Relaxed structures from a DFT study of Ta(C2H5)Cl4 adsorbed on Al-terminated Al3Ta(110)

They can include metastable forms and reference structures, such as a clean host or a free molecule. Learned potentials proposed many of the starting structures, and made any amorphous part.

A slab (Al66C2Cl4H5Ta19, net moment 0.7 μB), relaxed in rev-vdW-DF2 with the first 48 atoms held:
96
Lattice="10.8783 0 0 -2.7196 12.8247 0 0 0 27.5" pbc="T T F"
Al 1.36 2.138 6
Al 4.079 2.138 6
Al 6.799 2.138 6
Al 9.518 2.138 6
Al -1.36 6.412 6
Al 1.36 6.412 6
Al 4.079 6.412 6
Al 6.799 6.412 6
Al -1.36 10.687 6
Al 1.36 10.687 6
Al 4.079 10.687 6
Al 6.799 10.687 6
Al 0 0 7.36
Ta 2.72 0 7.36
Al 5.439 0 7.36
Ta 8.159 0 7.36
Ta 0 4.275 7.36
Al 2.72 4.275 7.36
Ta 5.439 4.275 7.36
Al 8.159 4.275 7.36
Al 0 8.55 7.36
Ta 2.72 8.55 7.36
Al 5.439 8.55 7.36
Ta 8.159 8.55 7.36
Al 1.36 2.138 8.72
Al 4.079 2.138 8.72
Al 6.799 2.138 8.72
Al 9.518 2.138 8.72
Al -1.36 6.412 8.72
Al 1.36 6.412 8.72
Al 4.079 6.412 8.72
Al 6.799 6.412 8.72
Al -1.36 10.687 8.72
Al 1.36 10.687 8.72
Al 4.079 10.687 8.72
Al 6.799 10.687 8.72
Ta 0 0 10.079
Al 2.72 0 10.079
Ta 5.439 0 10.079
Al 8.159 0 10.079
Al 0 4.275 10.079
Ta 2.72 4.275 10.079
Al 5.439 4.275 10.079
Ta 8.159 4.275 10.079
Ta 0 8.55 10.079
Al 2.72 8.55 10.079
Ta 5.439 8.55 10.079
Al 8.159 8.55 10.079
Al 1.356 2.143 11.428
Al 4.077 2.131 11.39
Al 6.8 2.132 11.386
Al 9.521 2.144 11.423
Al -1.356 6.407 11.426
Al 1.357 6.405 11.426
Al 4.078 6.418 11.386
Al 6.801 6.418 11.388
Al -1.36 10.687 11.418
Al 1.359 10.682 11.415
Al 4.079 10.687 11.413
Al 6.799 10.693 11.415
Ta 2.723 0.012 12.78
Ta 8.154 0.021 12.774
Ta 5.438 4.275 12.772
Ta 2.724 8.531 12.773
Ta 8.155 8.537 12.782
Ta 0.001 4.275 12.876
Al 0 0.019 13.038
Al 2.734 4.273 12.969
Al 8.144 4.276 12.966
Al 0 8.53 13.041
Al 5.439 8.581 12.987
Al 2.719 12.795 12.987
Al 4.108 2.12 14.006
Al 6.766 2.121 14.002
Al 4.109 6.431 14
Al 6.766 6.429 14.003
Al 1.396 2.115 14.139
Al 9.477 2.122 14.125
Al 1.397 6.43 14.126
Al 9.478 6.429 14.136
Al -1.36 10.688 14.062
Al 1.357 10.683 14.057
Al 4.079 10.688 14.052
Al 6.801 10.691 14.058
Ta -0.013 4.272 15.885
Cl 1.632 2.453 16.428
Cl 9.148 2.547 16.401
Cl 1.72 6.026 16.388
Cl 9.146 6.007 16.421
C 0.136 4.384 18.184
H 1.203 4.201 18.396
H -0.044 5.444 18.425
H 10.35 2.438 18.945
H 9.084 3.684 18.953
C -0.717 3.511 19.099
H -0.498 3.731 20.158

A slab (Al66C2Cl4H5Ta19, net moment 0.5 μB), relaxed in rev-vdW-DF2 with the first 48 atoms held:
96
Lattice="10.8783 0 0 -2.7196 12.8247 0 0 0 27.5" pbc="T T F"
Al 1.36 2.138 6
Al 4.079 2.138 6
Al 6.799 2.138 6
Al 9.518 2.138 6
Al -1.36 6.412 6
Al 1.36 6.412 6
Al 4.079 6.412 6
Al 6.799 6.412 6
Al -1.36 10.687 6
Al 1.36 10.687 6
Al 4.079 10.687 6
Al 6.799 10.687 6
Al 0 0 7.36
Ta 2.72 0 7.36
Al 5.439 0 7.36
Ta 8.159 0 7.36
Ta 0 4.275 7.36
Al 2.72 4.275 7.36
Ta 5.439 4.275 7.36
Al 8.159 4.275 7.36
Al 0 8.55 7.36
Ta 2.72 8.55 7.36
Al 5.439 8.55 7.36
Ta 8.159 8.55 7.36
Al 1.36 2.138 8.72
Al 4.079 2.138 8.72
Al 6.799 2.138 8.72
Al 9.518 2.138 8.72
Al -1.36 6.412 8.72
Al 1.36 6.412 8.72
Al 4.079 6.412 8.72
Al 6.799 6.412 8.72
Al -1.36 10.687 8.72
Al 1.36 10.687 8.72
Al 4.079 10.687 8.72
Al 6.799 10.687 8.72
Ta 0 0 10.079
Al 2.72 0 10.079
Ta 5.439 0 10.079
Al 8.159 0 10.079
Al 0 4.275 10.079
Ta 2.72 4.275 10.079
Al 5.439 4.275 10.079
Ta 8.159 4.275 10.079
Ta 0 8.55 10.079
Al 2.72 8.55 10.079
Ta 5.439 8.55 10.079
Al 8.159 8.55 10.079
Al 1.359 2.137 11.416
Al 4.081 2.144 11.42
Al 6.799 2.138 11.421
Al 9.516 2.131 11.42
Al -1.358 6.415 11.39
Al 1.359 6.415 11.385
Al 4.084 6.418 11.427
Al 6.795 6.417 11.437
Al -1.36 10.684 11.389
Al 1.359 10.684 11.387
Al 4.083 10.683 11.431
Al 6.795 10.682 11.43
Ta 8.175 8.551 12.745
Ta 2.718 0.006 12.789
Ta 0.001 4.27 12.788
Ta 5.439 4.293 12.788
Ta 2.709 8.549 12.757
Ta 5.44 12.806 12.786
Al 5.439 -0.001 13.01
Al 2.719 4.281 13.001
Al 8.158 4.28 13.021
Al 0 8.55 12.982
Al 5.442 8.55 12.996
Al 8.158 12.815 13.012
Al -1.345 6.44 14.005
Al 1.331 6.438 13.999
Al -1.341 10.659 14.004
Al 1.335 10.662 14.001
Al 1.359 2.138 14.057
Al 6.8 2.137 14.064
Al 9.504 2.122 14.06
Al 4.093 2.153 14.062
Al 4.079 6.397 14.141
Al 4.074 10.703 14.149
Al 6.802 6.409 14.169
Al 6.796 10.688 14.157
Ta 5.339 8.552 15.924
Cl 3.706 6.68 16.42
Cl 7.057 10.301 16.442
Cl 3.736 10.428 16.445
Cl 7.056 6.8 16.47
C 5.152 8.478 18.183
H 4.063 8.541 18.346
H 5.441 7.454 18.466
H 5.579 10.519 18.874
H 6.942 9.393 19.061
C 5.845 9.477 19.106
H 5.55 9.289 20.153

A slab (Al66C2Cl4H5Ta19, net moment 0.6 μB), relaxed in rev-vdW-DF2 with the first 48 atoms held:
96
Lattice="10.8783 0 0 -2.7196 12.8247 0 0 0 27.5" pbc="T T F"
Al 1.36 2.138 6
Al 4.079 2.138 6
Al 6.799 2.138 6
Al 9.518 2.138 6
Al -1.36 6.412 6
Al 1.36 6.412 6
Al 4.079 6.412 6
Al 6.799 6.412 6
Al -1.36 10.687 6
Al 1.36 10.687 6
Al 4.079 10.687 6
Al 6.799 10.687 6
Al 0 0 7.36
Ta 2.72 0 7.36
Al 5.439 0 7.36
Ta 8.159 0 7.36
Ta 0 4.275 7.36
Al 2.72 4.275 7.36
Ta 5.439 4.275 7.36
Al 8.159 4.275 7.36
Al 0 8.55 7.36
Ta 2.72 8.55 7.36
Al 5.439 8.55 7.36
Ta 8.159 8.55 7.36
Al 1.36 2.138 8.72
Al 4.079 2.138 8.72
Al 6.799 2.138 8.72
Al 9.518 2.138 8.72
Al -1.36 6.412 8.72
Al 1.36 6.412 8.72
Al 4.079 6.412 8.72
Al 6.799 6.412 8.72
Al -1.36 10.687 8.72
Al 1.36 10.687 8.72
Al 4.079 10.687 8.72
Al 6.799 10.687 8.72
Ta 0 0 10.079
Al 2.72 0 10.079
Ta 5.439 0 10.079
Al 8.159 0 10.079
Al 0 4.275 10.079
Ta 2.72 4.275 10.079
Al 5.439 4.275 10.079
Ta 8.159 4.275 10.079
Ta 0 8.55 10.079
Al 2.72 8.55 10.079
Ta 5.439 8.55 10.079
Al 8.159 8.55 10.079
Al 1.357 2.143 11.435
Al 4.077 2.13 11.393
Al 6.8 2.133 11.381
Al 9.52 2.147 11.417
Al -1.354 6.407 11.443
Al 1.36 6.405 11.417
Al 4.079 6.417 11.383
Al 6.802 6.419 11.39
Al -1.361 10.686 11.419
Al 1.358 10.682 11.416
Al 4.079 10.688 11.414
Al 6.8 10.692 11.417
Ta 2.723 0.008 12.783
Ta 8.153 0.025 12.774
Ta 5.438 4.273 12.765
Ta 2.724 8.528 12.772
Ta 8.156 8.532 12.783
Ta 0 4.28 12.881
Al 0 0.034 13.049
Al 2.734 4.268 12.955
Al 8.137 4.27 12.953
Al -0.001 8.523 13.03
Al 5.441 8.582 12.991
Al 2.719 12.793 12.988
Al 4.099 2.119 14.013
Al 6.758 2.122 13.998
Al 4.121 6.428 13.995
Al 6.771 6.428 14.003
Al 9.469 2.145 14.107
Al 1.414 6.427 14.111
Al -1.363 10.689 14.06
Al 1.362 10.681 14.058
Al 4.081 10.688 14.054
Al 6.8 10.695 14.058
Al 1.39 2.134 14.156
Al 9.488 6.415 14.205
Ta -0.136 4.471 15.84
H -1.525 7.422 15.933
Cl 8.915 2.811 16.284
Cl 1.445 2.47 16.395
H 7.329 5.686 16.369
Cl 1.83 5.949 16.357
C 9.424 6.395 16.38
C 8.083 6.101 17.065
H -0.686 6.604 17.142
H 7.654 7.008 17.52
H 8.216 5.352 17.857
Cl -0.148 4.386 18.294
